Relaxed surfaces of CoFe5As6Li6 (C222)

Miller indices refer to the conventional cell with roughly a = 5.4 Å, b = 16.3 Å, c = 6.3 Å. A slab's termination, or an adsorbate's site, needn't be the most stable one. Unless it was free, the lattice is the bulk crystal's, which may come from another functional.

A (001) slab (24 As, 4 Co, 20 Fe and 24 Li atoms), relaxed in r2SCAN:
72
Lattice="5.3238 0 0 0 16.5476 0 0 0 24.811" pbc="T T F"
Li 1.322 1.378 7.195
Li 3.993 4.137 7.171
Li 1.34 6.896 7.195
Li 3.984 9.652 7.195
Li 1.331 12.411 7.171
Li 4.002 15.169 7.195
As 3.987 1.359 7.735
As 1.331 4.137 7.685
As 3.999 6.915 7.735
As 1.325 9.633 7.735
As 3.993 12.411 7.685
As 1.337 15.189 7.735
Co 0 0 9.219
Fe 2.652 2.767 9.239
Fe 5.32 2.754 9.235
Fe 0.01 5.506 9.239
Fe 2.666 5.52 9.235
Co 2.662 8.274 9.219
Fe 2.658 11.027 9.235
Fe 5.314 11.041 9.239
Fe 0.004 13.794 9.235
Fe 2.672 13.78 9.239
Fe 2.662 0 9.265
Fe 0 8.274 9.265
As 1.324 1.374 10.739
As 3.993 4.137 10.749
As 1.337 6.9 10.739
As 3.986 9.648 10.739
As 1.331 12.411 10.749
As 3.999 15.173 10.739
Li 4.008 1.347 11.399
Li 1.331 4.137 11.407
Li 3.978 6.927 11.399
Li 1.346 9.621 11.399
Li 3.993 12.411 11.407
Li 1.316 15.2 11.399
Li 1.316 1.347 13.412
Li 3.993 4.137 13.404
Li 1.346 6.927 13.412
Li 3.978 9.621 13.412
Li 1.331 12.411 13.404
Li 4.008 15.2 13.412
As 3.999 1.374 14.072
As 1.331 4.137 14.062
As 3.986 6.9 14.072
As 1.337 9.648 14.072
As 3.993 12.411 14.062
As 1.324 15.173 14.072
Fe 2.662 0 15.546
Fe 0 8.274 15.546
Co 0 0 15.592
Fe 0.004 2.754 15.576
Fe 2.672 2.767 15.572
Fe 2.658 5.52 15.576
Fe 5.314 5.506 15.572
Co 2.662 8.274 15.592
Fe 0.01 11.041 15.572
Fe 2.666 11.027 15.576
Fe 2.652 13.78 15.572
Fe 5.32 13.794 15.576
As 1.337 1.359 17.076
As 3.993 4.137 17.126
As 1.325 6.915 17.076
As 3.999 9.633 17.076
As 1.331 12.411 17.126
As 3.987 15.189 17.076
Li 4.002 1.378 17.616
Li 1.331 4.137 17.64
Li 3.984 6.896 17.616
Li 1.34 9.652 17.616
Li 3.993 12.411 17.64
Li 1.322 15.169 17.616
